Relaxed point defects in AgZn2InO4 (I-42m)

Each is one defect in a periodic cell, named by the atoms that it adds and removes. Nearby atoms may have rearranged, and its site needn't be the most stable one. Unless it was free, the lattice is the bulk crystal's, which may come from another functional.

Ag in place of one In atom (Ag9In7O32Zn16, charge -2), loosely relaxed in r2SCAN:
64
Lattice="-9.5157 0 0 0 -9.5157 0 -4.7578 -4.7578 9.728" pbc="T T T"
In -7.234 -7.226 0.053
In -2.306 -2.266 0.051
Ag -9.531 -9.502 0.176
O -1.407 -8.124 1.322
O -1.281 -3.494 1.348
O -8.135 -1.377 1.318
O -6.016 -8.247 1.365
O -8.206 -6.019 1.411
O -3.533 -5.995 1.371
O -6.001 -3.515 1.426
O -3.517 -1.302 1.413
Zn -7.116 -9.575 2.405
Zn -2.426 -9.45 2.417
Zn -9.585 -7.109 2.401
Zn -4.793 -7.115 2.433
Zn -2.421 -4.712 2.409
Zn -9.458 -2.404 2.388
Zn -7.102 -4.785 2.484
Zn -4.741 -2.41 2.494
O -10.629 -10.617 3.161
O -8.434 -8.419 3.17
O -5.842 -10.63 3.508
O -3.694 -8.375 3.497
O -5.871 -5.895 3.547
O -10.652 -5.802 3.452
O -8.405 -3.683 3.49
O -3.63 -3.649 3.544
Ag -11.626 -11.644 4.815
Ag -7.404 -7.427 4.812
Ag -9.49 -9.595 4.882
In -4.771 -9.494 4.866
Ag -11.604 -7.334 4.907
In -9.536 -4.754 4.855
In -4.734 -4.787 4.86
Ag -7.396 -11.675 4.964
O -3.701 -10.628 6.231
O -3.624 -5.882 6.206
O -8.411 -5.828 6.224
O -10.652 -3.696 6.247
O -5.87 -3.648 6.154
O -5.818 -8.361 6.254
O -10.637 -8.416 6.522
O -8.429 -10.578 6.578
Zn -7.11 -4.737 7.239
Zn -9.601 -11.909 7.316
Zn -4.786 -11.931 7.251
Zn -11.94 -9.568 7.325
Zn -7.106 -9.414 7.335
Zn -9.477 -7.109 7.316
Zn -4.72 -7.095 7.309
Zn -11.919 -4.791 7.306
O -13.045 -13.028 8.328
O -8.215 -12.985 8.283
O -6.043 -10.812 8.298
O -6.011 -5.979 8.329
O -10.919 -10.896 8.403
O -13.025 -8.23 8.372
O -8.147 -8.109 8.41
O -10.796 -6.011 8.374
Ag -9.542 -9.499 9.554
Ag -9.417 -14.242 9.711
In -7.231 -11.804 9.661
Ag -4.769 -9.613 9.723
In -11.799 -7.233 9.694

Ag in place of one In atom (Ag9In7O32Zn16, charge -1, atomic moments summing to 1 μB), loosely relaxed in r2SCAN:
64
Lattice="-9.5157 0 0 0 -9.5157 0 -4.7578 -4.7578 9.728" pbc="T T T"
In -2.368 -2.257 0.009
Ag -9.508 -9.495 0.14
In -7.209 -7.219 0.061
Ag -9.388 -4.796 0.064
O -1.376 -8.139 1.335
O -1.32 -3.465 1.319
O -3.53 -6.01 1.365
O -6.035 -3.507 1.416
O -8.151 -1.35 1.351
O -3.557 -1.25 1.365
O -6.079 -8.235 1.47
O -8.235 -6.123 1.488
Zn -9.496 -2.405 2.349
Zn -2.505 -9.393 2.368
Zn -2.424 -4.718 2.377
Zn -7.151 -9.581 2.502
Zn -9.573 -7.218 2.506
Zn -4.782 -7.099 2.458
Zn -7.145 -4.776 2.459
Zn -4.772 -2.381 2.456
O -10.71 -10.583 3.159
O -8.497 -8.538 3.44
O -10.647 -5.783 3.419
O -5.839 -10.641 3.545
O -3.68 -8.338 3.529
O -5.856 -5.826 3.53
O -8.45 -3.677 3.465
O -3.637 -3.627 3.517
Ag -11.679 -11.809 4.744
Ag -7.286 -7.25 4.747
Ag -9.557 -10 4.801
In -4.742 -9.49 4.877
Ag -11.506 -7.228 4.917
In -9.542 -4.76 4.863
In -4.723 -4.754 4.877
Ag -7.345 -11.831 4.987
O -3.663 -10.65 6.208
O -5.804 -8.351 6.236
O -3.614 -5.862 6.204
O -8.424 -5.824 6.239
O -5.851 -3.645 6.208
O -10.629 -3.66 6.259
O -10.622 -8.529 6.371
O -8.395 -10.525 6.494
Zn -9.52 -7.194 7.218
Zn -9.563 -11.861 7.331
Zn -4.76 -11.892 7.28
Zn -11.924 -9.57 7.31
Zn -7.069 -9.396 7.324
Zn -4.718 -7.084 7.296
Zn -11.898 -4.78 7.308
Zn -7.126 -4.742 7.268
O -13.016 -13.013 8.334
O -8.208 -12.961 8.314
O -6.001 -10.754 8.338
O -13.001 -8.216 8.347
O -10.78 -6.056 8.326
O -6.012 -5.983 8.335
O -10.892 -10.871 8.425
O -8.171 -8.116 8.356
Ag -9.512 -9.463 9.579
Ag -9.582 -14.15 9.69
In -7.176 -11.79 9.673
In -11.817 -7.192 9.698

Zn in place of one O atom (Ag8In8O31Zn17, charge +2), relaxed in r2SCAN:
64
Lattice="-9.5157 0 0 0 -9.5157 0 -4.7578 -4.7578 9.728" pbc="T T T"
Ag -4.854 -0.19 0.032
Ag -9.548 -9.556 0.119
O -1.387 -8.166 1.329
O -8.166 -1.397 1.324
O -3.494 -6.034 1.407
O -6.011 -3.514 1.384
O -1.286 -3.397 1.418
O -3.418 -1.276 1.408
O -6.212 -8.184 1.576
O -8.18 -6.202 1.58
Zn -6.752 -9.975 2.159
Zn -9.966 -6.742 2.152
Zn -2.481 -4.644 2.416
Zn -4.633 -2.492 2.406
Zn -2.356 -9.481 2.475
Zn -4.66 -7.119 2.501
Zn -7.124 -4.647 2.495
Zn -9.487 -2.345 2.484
Zn -7.456 -7.456 2.999
O -10.409 -10.392 3.441
O -5.678 -10.742 3.498
O -3.665 -8.433 3.508
O -6.013 -6.005 3.517
O -10.716 -5.675 3.506
O -8.409 -3.629 3.523
O -3.739 -3.742 3.58
Ag -11.737 -2.277 4.636
In -9.274 -9.281 4.799
Ag -7.174 -11.622 4.925
In -4.677 -9.573 4.899
Ag -11.729 -7.166 4.913
In -4.876 -4.85 4.895
In -9.551 -4.666 4.897
Ag -7.394 -7.419 5.4
O -3.622 -10.74 6.221
O -3.714 -5.92 6.21
O -5.943 -3.67 6.195
O -10.734 -3.649 6.241
O -8.541 -10.588 6.312
O -10.581 -8.501 6.276
O -5.765 -8.548 6.322
O -8.522 -5.763 6.306
Zn -4.78 -11.97 7.237
Zn -11.875 -9.626 7.24
Zn -11.988 -4.79 7.249
Zn -9.636 -11.905 7.272
Zn -7.154 -9.597 7.323
Zn -4.715 -7.194 7.319
Zn -9.598 -7.131 7.308
Zn -7.169 -4.717 7.316
O -13.048 -13.038 8.349
O -6.077 -10.917 8.335
O -13.03 -8.406 8.34
O -8.154 -8.133 8.269
O -10.92 -6.08 8.333
O -6.015 -6.021 8.274
O -8.4 -13.06 8.357
O -10.817 -10.811 8.441
Ag -9.366 -9.436 9.617
In -11.961 -11.942 9.68
In -7.319 -11.918 9.654
Ag -4.987 -9.548 9.725
In -11.907 -7.332 9.655
In -7.079 -7.063 9.695

Zn in place of one O atom (Ag8In8O31Zn17, charge +4), loosely relaxed in r2SCAN:
64
Lattice="-9.5157 0 0 0 -9.5157 0 -4.7578 -4.7578 9.728" pbc="T T T"
In -2.39 -2.395 0.028
Ag -9.516 -4.879 0.096
Ag -4.57 -4.681 0.137
Ag -4.866 -0.094 0.077
In -7.09 -7.102 0.158
Zn -9.523 -9.518 1.441
O -1.267 -8.155 1.44
O -3.43 -6.15 1.445
O -6.122 -3.442 1.382
O -1.261 -3.42 1.431
O -8.152 -1.263 1.438
O -3.406 -1.26 1.439
O -6.034 -8.184 1.576
O -8.169 -6.069 1.598
Zn -6.642 -9.829 2.247
Zn -9.833 -6.648 2.259
Zn -2.5 -4.672 2.39
Zn -4.678 -2.511 2.363
Zn -2.526 -9.464 2.566
Zn -4.721 -7.082 2.611
Zn -7.065 -4.704 2.573
Zn -9.467 -2.527 2.555
O -10.281 -10.279 3.274
O -5.641 -10.76 3.537
O -10.749 -5.633 3.547
O -5.905 -5.89 3.638
O -3.667 -3.654 3.557
O -8.326 -3.612 3.626
O -3.619 -8.341 3.65
Ag -11.745 -11.744 4.677
Ag -7.369 -7.376 4.66
Ag -7.151 -11.459 4.945
In -4.682 -9.545 4.937
In -9.522 -4.663 4.926
In -4.768 -4.733 4.944
In -9.46 -9.48 5.036
Ag -11.485 -7.14 4.955
O -5.986 -8.465 6.123
O -8.459 -5.973 6.117
O -10.662 -3.579 6.246
O -3.591 -10.674 6.257
O -3.657 -5.883 6.258
O -5.912 -3.624 6.263
O -8.513 -10.657 6.431
O -10.653 -8.518 6.415
Zn -4.794 -7.251 7.154
Zn -11.848 -4.761 7.246
Zn -7.264 -4.779 7.166
Zn -4.794 -11.826 7.271
Zn -9.529 -7.129 7.339
Zn -9.629 -11.931 7.441
Zn -11.923 -9.635 7.432
Zn -7.144 -9.518 7.361
O -6.182 -6.175 8.222
O -13.112 -8.298 8.326
O -8.233 -8.202 8.344
O -10.845 -6.06 8.345
O -8.31 -13.108 8.356
O -12.873 -12.857 8.389
O -6.072 -10.809 8.388
O -10.765 -10.762 8.543
Ag -4.771 -4.783 8.629
In -11.963 -7.222 9.643
In -7.23 -11.955 9.659

Zn in place of one O atom (Ag8In8O31Zn17, charge +3, atomic moments summing to 0.8 μB), loosely relaxed in r2SCAN:
64
Lattice="-9.5157 0 0 0 -9.5157 0 -4.7578 -4.7578 9.728" pbc="T T T"
In -2.423 -2.423 0.042
In -7.065 -7.085 0.137
Ag -9.499 -4.869 0.066
Ag -4.583 -4.684 0.123
Ag -4.91 -0.047 0.072
O -3.437 -6.147 1.447
O -1.276 -3.45 1.426
O -6.107 -3.444 1.393
O -3.439 -1.264 1.424
Zn -9.552 -9.549 1.483
O -1.267 -8.151 1.467
O -8.154 -1.274 1.46
O -6.045 -8.187 1.573
O -8.16 -6.046 1.559
Zn -9.742 -6.721 2.346
Zn -6.748 -9.753 2.377
Zn -2.488 -4.698 2.418
Zn -4.687 -2.489 2.392
Zn -2.56 -9.483 2.568
Zn -4.729 -7.083 2.601
Zn -7.065 -4.704 2.565
Zn -9.492 -2.561 2.56
O -10.339 -10.336 3.265
O -5.645 -10.737 3.544
O -10.712 -5.652 3.548
O -3.648 -8.35 3.642
O -5.915 -5.898 3.639
O -3.678 -3.673 3.565
O -8.334 -3.635 3.621
Ag -7.423 -7.445 4.497
Ag -11.737 -11.742 4.679
In -9.335 -9.372 4.906
In -9.503 -4.703 4.944
Ag -7.131 -11.571 4.97
In -4.71 -9.531 4.958
Ag -11.661 -7.085 5.002
In -4.792 -4.738 4.951
O -5.979 -8.425 6.144
O -8.403 -5.98 6.126
O -10.641 -3.588 6.241
O -3.588 -10.66 6.255
O -10.609 -8.52 6.315
O -3.702 -5.838 6.322
O -5.893 -3.641 6.311
O -8.522 -10.62 6.367
Zn -4.804 -7.253 7.201
Zn -7.258 -4.795 7.211
Zn -4.771 -11.815 7.284
Zn -7.162 -9.519 7.322
Zn -9.525 -7.156 7.28
Zn -11.825 -4.751 7.259
Zn -9.593 -11.895 7.391
Zn -11.866 -9.598 7.367
O -13.059 -8.286 8.324
O -8.239 -8.209 8.332
O -6.174 -6.171 8.283
O -10.819 -6.076 8.325
O -8.301 -13.085 8.364
O -12.859 -12.855 8.388
O -6.078 -10.803 8.373
O -10.754 -10.756 8.509
Ag -4.76 -4.773 8.665
In -7.208 -11.945 9.676
In -11.935 -7.2 9.661

Zn in place of one Ag atom (Ag7In8O32Zn17, charge +1), loosely relaxed in r2SCAN:
64
Lattice="-9.5157 0 0 0 -9.5157 0 -4.7578 -4.7578 9.728" pbc="T T T"
In -7.134 -7.14 0.012
Ag -9.493 -4.776 0.006
Ag -4.761 -4.76 0.004
In -2.378 -2.381 0.013
Ag -4.737 -0.024 0.002
O -1.148 -8.371 1.171
O -8.368 -1.15 1.186
O -6.051 -8.226 1.388
O -8.217 -6.067 1.405
O -3.433 -6.088 1.403
O -1.289 -3.461 1.388
O -6.098 -3.422 1.398
O -3.453 -1.301 1.407
Zn -7.163 -9.515 2.397
Zn -2.361 -9.508 2.406
Zn -9.53 -7.163 2.4
Zn -4.764 -7.148 2.445
Zn -7.15 -4.756 2.445
Zn -2.369 -4.754 2.434
Zn -9.514 -2.358 2.402
Zn -4.768 -2.367 2.443
O -10.574 -10.569 3.436
O -8.463 -8.456 3.436
O -10.584 -5.865 3.449
O -5.879 -10.575 3.454
O -3.647 -8.445 3.459
O -5.844 -5.837 3.466
O -3.678 -3.672 3.46
O -8.452 -3.641 3.459
Ag -11.851 -11.874 4.834
Ag -7.16 -7.18 4.835
In -9.512 -9.519 4.871
In -4.764 -9.511 4.859
Ag -11.895 -7.123 4.898
In -9.521 -4.753 4.858
In -4.755 -4.757 4.85
Ag -7.095 -2.42 4.901
O -8.429 -10.599 6.259
O -3.693 -10.622 6.256
O -10.59 -8.44 6.266
O -5.82 -8.398 6.271
O -8.404 -5.818 6.256
O -3.697 -5.817 6.278
O -10.627 -3.693 6.273
O -5.809 -3.702 6.29
Zn -9.517 -11.901 7.285
Zn -4.751 -11.905 7.317
Zn -11.912 -9.513 7.283
Zn -7.127 -9.509 7.284
Zn -9.511 -7.12 7.278
Zn -4.76 -7.109 7.323
Zn -11.916 -4.76 7.32
Zn -7.122 -4.758 7.316
O -8.219 -12.975 8.328
O -10.853 -10.844 8.321
O -6.054 -10.809 8.327
O -12.984 -8.213 8.326
O -8.189 -8.18 8.322
O -10.814 -6.051 8.325
O -13.133 -13.123 8.534
O -5.911 -5.897 8.538
In -7.146 -11.882 9.706
In -11.903 -7.129 9.705
Zn -4.757 -4.76 9.718

Zn in place of one In atom (Ag8In7O32Zn17, charge -1), relaxed in r2SCAN:
64
Lattice="-9.5157 0 0 0 -9.5157 0 -4.7578 -4.7578 9.728" pbc="T T T"
Ag -9.515 -9.523 0.029
In -7.148 -7.15 0.007
Ag -9.512 -4.766 0.003
In -2.373 -2.36 0.004
O -6.076 -8.235 1.406
O -1.316 -8.205 1.387
O -8.233 -6.078 1.41
O -3.468 -6.059 1.395
O -6.057 -3.465 1.392
O -1.286 -3.435 1.397
O -8.205 -1.309 1.388
O -3.443 -1.282 1.415
Zn -4.77 -7.146 2.437
Zn -7.151 -4.761 2.431
Zn -2.375 -4.749 2.417
Zn -4.76 -2.372 2.431
Zn -7.187 -9.511 2.494
Zn -2.34 -9.511 2.496
Zn -9.518 -7.184 2.489
Zn -9.523 -2.33 2.485
O -5.846 -10.61 3.476
O -10.545 -10.538 3.514
O -8.489 -8.481 3.52
O -3.688 -8.424 3.482
O -10.61 -5.829 3.463
O -5.845 -5.835 3.471
O -8.433 -3.677 3.47
O -3.68 -3.678 3.467
Ag -11.832 -11.851 4.808
Ag -7.181 -7.19 4.826
Ag -7.216 -11.838 4.932
Zn -9.517 -9.511 4.856
In -4.765 -9.521 4.865
Ag -11.822 -7.193 4.915
In -9.523 -4.755 4.859
In -4.76 -4.757 4.858
O -3.683 -10.608 6.249
O -8.502 -10.523 6.216
O -10.546 -8.492 6.21
O -3.677 -5.839 6.247
O -5.842 -3.673 6.244
O -5.837 -8.43 6.262
O -8.437 -5.831 6.252
O -10.609 -3.679 6.258
Zn -9.527 -11.838 7.237
Zn -11.854 -9.517 7.234
Zn -9.528 -7.18 7.236
Zn -4.767 -11.886 7.294
Zn -7.19 -9.508 7.251
Zn -4.754 -7.139 7.295
Zn -11.895 -4.76 7.297
Zn -7.151 -4.746 7.287
O -12.989 -12.979 8.333
O -8.239 -12.948 8.309
O -10.837 -10.821 8.345
O -6.082 -10.799 8.317
O -12.961 -8.23 8.316
O -8.215 -8.191 8.342
O -10.808 -6.07 8.321
O -6.057 -6.042 8.325
In -7.147 -11.89 9.717
Ag -9.508 -9.519 9.71
In -11.892 -7.146 9.72
Ag -9.505 -4.76 9.725

In in place of one O atom (Ag8In9O31Zn16, charge +3), loosely relaxed in r2SCAN:
64
Lattice="-9.5157 0 0 0 -9.5157 0 -4.7578 -4.7578 9.728" pbc="T T T"
In -7.203 -7.195 0.025
Ag -4.864 -0.237 0.012
Ag -0.135 -0.117 0.023
O -1.37 -8.176 1.291
O -6.002 -3.514 1.333
O -8.179 -1.377 1.262
O -3.484 -6.038 1.395
O -1.29 -3.383 1.388
O -3.416 -1.265 1.385
O -6.221 -8.188 1.664
O -8.183 -6.21 1.659
Zn -6.699 -10.049 2.067
Zn -10.041 -6.674 2.061
Zn -2.343 -9.472 2.444
Zn -2.499 -4.616 2.386
Zn -4.63 -2.506 2.358
Zn -9.474 -2.327 2.434
Zn -4.617 -7.123 2.503
Zn -7.114 -4.604 2.467
In -7.538 -7.523 3.314
O -10.425 -10.415 3.422
O -5.68 -10.765 3.476
O -3.629 -8.433 3.515
O -5.995 -5.981 3.482
O -10.734 -5.651 3.478
O -8.403 -3.595 3.5
O -3.754 -3.738 3.562
Ag -11.752 -2.296 4.598
In -9.348 -9.359 4.848
Ag -7.18 -11.573 4.907
In -4.604 -9.647 4.862
Ag -11.655 -7.147 4.889
In -4.869 -4.838 4.899
In -9.614 -4.574 4.851
Ag -7.142 -7.161 5.913
O -3.591 -10.782 6.232
O -3.688 -5.914 6.191
O -5.937 -3.636 6.178
O -8.551 -10.612 6.337
O -5.717 -8.631 6.28
O -10.602 -8.518 6.296
O -8.604 -5.704 6.252
O -10.768 -3.612 6.253
Zn -4.751 -11.991 7.265
Zn -9.674 -11.91 7.319
Zn -11.875 -9.677 7.275
Zn -7.139 -9.638 7.321
Zn -4.641 -7.217 7.282
Zn -9.643 -7.106 7.287
Zn -12.009 -4.757 7.263
Zn -7.2 -4.634 7.275
O -8.16 -8.119 8.219
O -6.061 -6.059 8.152
O -6.068 -10.941 8.333
O -13.046 -8.444 8.335
O -10.947 -6.069 8.319
O -8.43 -13.073 8.366
O -13.046 -13.04 8.415
O -10.82 -10.816 8.509
In -7.331 -11.931 9.64
Ag -9.297 -9.432 9.597
In -11.922 -7.347 9.623
Ag -5.032 -9.556 9.719
In -7.08 -7.047 9.66

In in place of one O atom (Ag8In9O31Zn16, charge +5), loosely relaxed in r2SCAN:
64
Lattice="-9.5157 0 0 0 -9.5157 0 -4.7578 -4.7578 9.728" pbc="T T T"
Ag -0.3 -4.819 0.034
Ag -4.876 -0.243 0.05
In -7.26 -7.262 0.107
O -1.318 -8.228 1.281
O -3.489 -6.013 1.297
O -5.996 -3.485 1.279
O -8.234 -1.315 1.26
O -1.277 -3.345 1.358
O -3.375 -1.242 1.357
O -6.233 -8.197 1.766
O -8.183 -6.241 1.771
Zn -6.732 -10.061 2.093
Zn -10.052 -6.708 2.082
Zn -2.502 -4.611 2.293
Zn -4.613 -2.491 2.295
Zn -9.48 -2.312 2.434
Zn -2.321 -9.474 2.453
Zn -4.549 -7.088 2.481
Zn -7.082 -4.548 2.459
In -7.39 -7.397 3.421
O -5.675 -10.798 3.469
O -10.431 -10.431 3.473
O -3.577 -8.391 3.53
O -5.895 -5.89 3.467
O -10.795 -5.653 3.462
O -3.683 -3.675 3.502
O -8.391 -3.57 3.504
Ag -11.794 -11.795 4.686
In -4.59 -9.635 4.81
In -9.625 -4.577 4.804
Ag -7.19 -11.474 4.894
Ag -11.451 -7.181 4.88
In -4.764 -4.759 4.872
In -9.469 -9.49 5.019
Ag -7.201 -7.213 6.034
O -3.599 -5.925 6.104
O -5.924 -3.594 6.11
O -3.63 -10.747 6.235
O -5.771 -8.622 6.226
O -8.613 -5.771 6.203
O -10.745 -3.629 6.235
O -8.532 -10.686 6.436
O -10.684 -8.53 6.404
Zn -4.568 -7.21 7.181
Zn -7.212 -4.569 7.174
Zn -4.75 -12 7.263
Zn -12.005 -4.751 7.256
Zn -9.705 -11.971 7.403
Zn -11.957 -9.705 7.385
Zn -7.106 -9.694 7.381
Zn -9.702 -7.096 7.364
O -6.101 -6.096 7.962
O -8.133 -8.107 8.195
O -13.066 -13.067 8.421
O -8.413 -13.126 8.365
O -6.03 -10.97 8.366
O -13.111 -8.417 8.351
O -10.972 -6.029 8.355
O -10.901 -10.895 8.551
Ag -9.401 -9.435 9.464
In -7.305 -11.994 9.643
In -11.989 -7.306 9.633
In -7.044 -7.009 9.617
Ag -4.954 -4.936 9.611

In in place of one O atom (Ag8In9O31Zn16, charge +4, atomic moments summing to 0.9 μB), loosely relaxed in r2SCAN:
64
Lattice="-9.5157 0 0 0 -9.5157 0 -4.7578 -4.7578 9.728" pbc="T T T"
Ag -0.295 -4.809 0.012
Ag -4.877 -0.238 0.033
In -7.221 -7.22 0.067
O -1.331 -8.212 1.282
O -6.002 -3.5 1.312
O -8.21 -1.339 1.255
O -3.487 -6.047 1.359
O -1.284 -3.353 1.365
O -3.39 -1.246 1.367
O -6.233 -8.19 1.723
O -8.178 -6.226 1.718
Zn -6.716 -10.056 2.077
Zn -10.044 -6.692 2.061
Zn -2.502 -4.61 2.321
Zn -4.618 -2.493 2.319
Zn -9.476 -2.313 2.431
Zn -2.324 -9.473 2.454
Zn -4.592 -7.116 2.506
Zn -7.095 -4.576 2.473
In -7.472 -7.462 3.379
O -5.676 -10.782 3.468
O -10.417 -10.415 3.454
O -3.599 -8.418 3.53
O -5.95 -5.942 3.495
O -10.767 -5.647 3.454
O -3.716 -3.705 3.524
O -8.401 -3.581 3.5
Ag -11.766 -2.284 4.638
In -4.595 -9.652 4.837
In -9.63 -4.572 4.819
Ag -7.19 -11.525 4.895
In -9.395 -9.406 4.935
Ag -11.537 -7.166 4.872
In -4.809 -4.791 4.885
Ag -7.18 -7.192 6.001
O -3.637 -5.921 6.142
O -5.934 -3.619 6.145
O -3.612 -10.772 6.238
O -8.618 -5.737 6.22
O -10.755 -3.619 6.247
O -5.742 -8.63 6.252
O -8.541 -10.642 6.388
O -10.649 -8.528 6.351
Zn -4.591 -7.222 7.221
Zn -7.225 -4.593 7.217
Zn -4.752 -12.002 7.267
Zn -11.913 -9.7 7.334
Zn -9.694 -7.093 7.319
Zn -12.008 -4.751 7.261
Zn -9.692 -11.93 7.362
Zn -7.119 -9.672 7.359
O -6.093 -6.089 8.028
O -8.157 -8.106 8.189
O -13.079 -8.436 8.346
O -10.968 -6.048 8.344
O -8.43 -13.098 8.368
O -13.051 -13.049 8.424
O -6.05 -10.963 8.353
O -10.845 -10.841 8.541
In -7.317 -11.975 9.646
Ag -9.303 -9.423 9.574
In -11.96 -7.332 9.633
In -7.07 -7.025 9.628
Ag -4.936 -4.92 9.649

In in place of one Ag atom (Ag7In9O32Zn16, charge +2), loosely relaxed in r2SCAN:
64
Lattice="-9.5157 0 0 0 -9.5157 0 -4.7578 -4.7578 9.728" pbc="T T T"
In -7.046 -7.049 0.027
Ag -9.476 -4.793 0.002
Ag -4.749 -4.772 0.007
In -2.468 -2.473 0.027
Ag -4.707 -0.03 0.002
O -1.223 -8.288 1.176
O -8.293 -1.22 1.175
O -6.014 -8.206 1.381
O -8.177 -6.028 1.415
O -6.049 -3.46 1.44
O -1.306 -3.499 1.382
O -3.478 -1.331 1.414
O -3.464 -6.051 1.456
Zn -7.088 -9.509 2.392
Zn -2.428 -9.508 2.409
Zn -9.51 -7.083 2.408
Zn -9.519 -2.422 2.394
Zn -4.78 -7.122 2.503
Zn -7.117 -4.75 2.509
Zn -2.387 -4.739 2.501
Zn -4.75 -2.396 2.506
O -10.556 -10.552 3.325
O -8.476 -8.476 3.326
O -5.882 -10.592 3.474
O -3.649 -8.432 3.478
O -10.594 -5.868 3.475
O -8.442 -3.63 3.478
O -5.861 -5.852 3.56
O -3.658 -3.658 3.56
Ag -11.754 -11.772 4.813
In -9.511 -9.52 4.798
Ag -7.257 -7.278 4.813
In -4.766 -9.514 4.857
Ag -2.475 -7.035 4.934
In -9.519 -4.75 4.859
In -4.761 -4.753 4.92
Ag -7.004 -2.513 4.921
O -8.417 -10.618 6.162
O -3.691 -10.635 6.238
O -10.607 -8.433 6.173
O -5.837 -8.397 6.248
O -8.403 -5.833 6.238
O -10.637 -3.68 6.248
O -3.721 -5.796 6.383
O -5.801 -3.723 6.399
Zn -9.519 -11.871 7.221
Zn -11.898 -9.507 7.22
Zn -7.157 -9.524 7.219
Zn -9.527 -7.149 7.218
Zn -4.772 -11.842 7.32
Zn -4.762 -7.174 7.317
Zn -11.852 -4.766 7.318
Zn -7.199 -4.752 7.321
O -8.26 -12.94 8.32
O -10.82 -10.8 8.277
O -6.085 -10.772 8.327
O -12.963 -8.238 8.318
O -8.228 -8.22 8.276
O -10.782 -6.071 8.323
O -13.059 -13.05 8.539
O -5.989 -5.969 8.543
In -4.77 -14.263 9.721
In -7.232 -11.799 9.694
In -11.801 -7.227 9.687

In in place of one Zn atom (Ag8In9O32Zn15, charge +1), relaxed in r2SCAN:
64
Lattice="-9.5157 0 0 0 -9.5157 0 -4.7578 -4.7578 9.728" pbc="T T T"
Ag -4.611 -4.775 0.023
Ag -4.849 -0.035 0.014
O -1.343 -8.256 1.307
O -8.184 -6.009 1.303
O -6.016 -3.452 1.335
O -6.088 -8.196 1.422
O -1.332 -3.441 1.426
O -8.187 -1.304 1.408
O -3.495 -1.311 1.365
O -3.422 -6.08 1.461
Zn -2.437 -9.545 2.393
In -9.517 -7.136 2.427
Zn -4.774 -7.137 2.45
Zn -7.098 -4.705 2.376
Zn -9.517 -2.363 2.405
Zn -4.768 -2.384 2.443
Zn -7.09 -9.555 2.454
Zn -2.421 -4.707 2.482
O -10.562 -10.522 3.396
O -3.709 -8.464 3.44
O -5.837 -5.792 3.424
O -8.472 -3.713 3.398
O -5.854 -10.638 3.516
O -3.68 -3.63 3.53
O -8.371 -8.452 3.552
O -10.646 -5.808 3.556
Ag -11.81 -11.785 4.835
In -9.518 -9.563 4.9
In -4.76 -9.536 4.874
Ag -2.45 -7.272 4.907
Ag -7.021 -7.02 4.921
In -9.5 -4.692 4.9
In -4.778 -4.746 4.875
Ag -7.166 -2.522 4.852
O -8.395 -10.634 6.239
O -3.689 -5.85 6.237
O -3.666 -10.599 6.263
O -10.582 -8.445 6.265
O -5.835 -8.437 6.254
O -8.442 -5.824 6.256
O -5.843 -3.683 6.292
O -10.631 -3.641 6.253
Zn -9.516 -11.887 7.29
Zn -4.756 -11.886 7.283
Zn -11.902 -9.509 7.31
Zn -7.134 -9.511 7.274
Zn -9.517 -7.125 7.277
Zn -4.761 -7.138 7.308
Zn -11.919 -4.76 7.259
Zn -7.14 -4.765 7.327
O -8.271 -13.007 8.345
O -12.96 -12.946 8.305
O -10.764 -10.762 8.341
O -6.075 -10.831 8.311
O -8.217 -8.204 8.293
O -10.836 -6.054 8.283
O -12.991 -8.231 8.351
O -6.049 -6.047 8.36
In -11.828 -11.9 9.674
In -7.21 -11.87 9.683
Ag -4.896 -9.472 9.699
In -11.885 -7.128 9.702
In -7.152 -7.146 9.715
Ag -14.144 -4.786 9.687
